Relaxed surfaces of CoNi (Pbcm)

Miller indices refer to the conventional cell with roughly a = 4.9 Å, b = 4.3 Å, c = 4.0 Å. A slab's termination, or an adsorbate's site, needn't be the most stable one. Unless it was free, the lattice is the bulk crystal's, which may come from another functional.

A (001) slab (12 Co and 12 Ni atoms, net moment 30.9 μB), relaxed in r2SCAN:
24
Lattice="4.2755 0 0 0 4.9696 0 0 0 23.9815" pbc="T T F"
Ni 3.899 1.87 7.022
Ni 1.762 3.099 7.022
Co 1.772 0.639 7.078
Co 3.909 4.33 7.078
Co 0.359 0.616 9.002
Ni 2.515 1.886 8.996
Ni 0.378 3.084 8.996
Co 2.496 4.353 9.002
Co 1.788 0.617 10.993
Ni 3.909 1.881 10.993
Ni 1.771 3.089 10.993
Co 3.926 4.352 10.993
Co 0.35 0.617 12.988
Ni 2.504 1.881 12.988
Ni 0.367 3.089 12.988
Co 2.487 4.352 12.988
Co 1.779 0.616 14.979
Ni 3.898 1.886 14.986
Ni 1.76 3.084 14.986
Co 3.917 4.353 14.979
Co 0.366 0.639 16.904
Co 2.504 4.33 16.904
Ni 2.514 1.87 16.96
Ni 0.376 3.099 16.96

A (010) slab (12 Co and 12 Ni atoms, net moment 31.3 μB), relaxed in r2SCAN:
24
Lattice="3.9846 0 0 0 4.9696 0 0 0 25.4473" pbc="T T F"
Ni 2.988 3.1 7.103
Co 2.988 0.624 7.159
Ni 0.996 1.852 7.698
Co 0.996 4.333 7.729
Ni 2.988 1.896 9.154
Co 2.988 4.364 9.192
Co 0.996 0.617 9.854
Ni 0.996 3.092 9.879
Co 2.988 0.617 11.315
Ni 2.988 3.085 11.293
Ni 0.996 1.881 12.016
Co 0.996 4.355 11.996
Ni 2.988 1.881 13.431
Co 2.988 4.355 13.452
Co 0.996 0.617 14.132
Ni 0.996 3.085 14.154
Co 2.988 0.617 15.593
Ni 2.988 3.092 15.569
Ni 0.996 1.896 16.293
Co 0.996 4.364 16.255
Ni 2.988 1.852 17.75
Co 2.988 4.333 17.718
Co 0.996 0.624 18.288
Ni 0.996 3.1 18.344

A (210) slab (20 Co and 20 Ni atoms, net moment 52.2 μB), relaxed in r2SCAN:
40
Lattice="3.9846 0 0 0 9.8902 0 0 0 23.3476" pbc="T T F"
Co 0.996 1.278 7.097
Ni 0.996 3.737 7.12
Ni 0.996 6.207 7.148
Co 0.996 8.662 7.156
Co 2.988 0.062 7.744
Co 2.988 2.513 7.727
Ni 2.988 4.973 7.661
Ni 2.988 7.444 7.725
Ni 0.996 0.022 9.191
Co 0.996 2.488 9.167
Co 0.996 4.952 9.178
Ni 0.996 7.432 9.189
Ni 2.988 1.229 9.898
Co 2.988 3.727 9.86
Co 2.988 6.183 9.878
Ni 2.988 8.665 9.863
Ni 0.996 1.263 11.315
Ni 0.996 3.718 11.337
Co 0.996 6.19 11.317
Co 0.996 8.66 11.334
Co 2.988 0.004 12.031
Ni 2.988 2.475 12.011
Ni 2.988 4.931 12.032
Co 2.988 7.424 12.014
Ni 0.996 4.965 13.449
Co 0.996 0.01 13.47
Co 0.996 2.467 13.487
Ni 0.996 7.418 13.484
Co 2.988 1.241 14.17
Co 2.988 3.705 14.181
Ni 2.988 6.172 14.157
Ni 2.988 8.652 14.158
Co 0.996 3.68 15.62
Co 0.996 6.131 15.603
Ni 0.996 8.64 15.623
Ni 0.996 1.22 15.687
Ni 2.988 2.456 16.228
Co 2.988 7.422 16.192
Ni 2.988 9.876 16.199
Co 2.988 4.915 16.25

A (021) slab (24 Co and 24 Ni atoms, net moment 62.7 μB), relaxed in r2SCAN:
48
Lattice="4.9696 0 0 0 9.0437 0 0 0 23.7617" pbc="T T F"
Co 4.369 3.714 7.062
Ni 1.859 3.755 7.077
Co 0.601 8.236 7.062
Ni 3.111 8.277 7.077
Ni 1.861 1.311 7.304
Ni 3.109 5.833 7.304
Co 4.325 1.315 7.375
Co 0.645 5.837 7.375
Co 0.622 2.719 8.893
Ni 3.088 2.721 8.896
Ni 1.882 7.243 8.896
Co 4.347 7.241 8.893
Co 0.606 0.295 9.191
Ni 3.066 0.308 9.188
Ni 1.903 4.83 9.188
Co 4.363 4.817 9.191
Ni 1.876 1.71 10.796
Co 4.353 1.731 10.779
Ni 3.093 6.232 10.796
Co 0.616 6.253 10.779
Co 0.618 3.817 11.098
Ni 3.09 3.817 11.084
Ni 1.879 8.338 11.084
Co 4.352 8.338 11.098
Co 0.618 0.705 12.664
Ni 3.09 0.705 12.677
Ni 1.879 5.227 12.677
Co 4.352 5.227 12.664
Ni 1.876 2.812 12.966
Co 4.353 2.791 12.983
Co 0.616 7.313 12.983
Ni 3.093 7.333 12.966
Co 0.606 4.227 14.571
Ni 3.066 4.214 14.574
Ni 1.903 8.736 14.574
Co 4.363 8.748 14.571
Co 0.622 1.803 14.869
Ni 3.088 1.801 14.866
Ni 1.882 6.323 14.866
Co 4.347 6.325 14.869
Co 4.325 3.207 16.387
Co 0.645 7.729 16.387
Ni 1.861 3.211 16.458
Ni 3.109 7.733 16.458
Ni 1.859 0.767 16.685
Co 4.369 0.808 16.7
Co 0.601 5.33 16.7
Ni 3.111 5.288 16.685
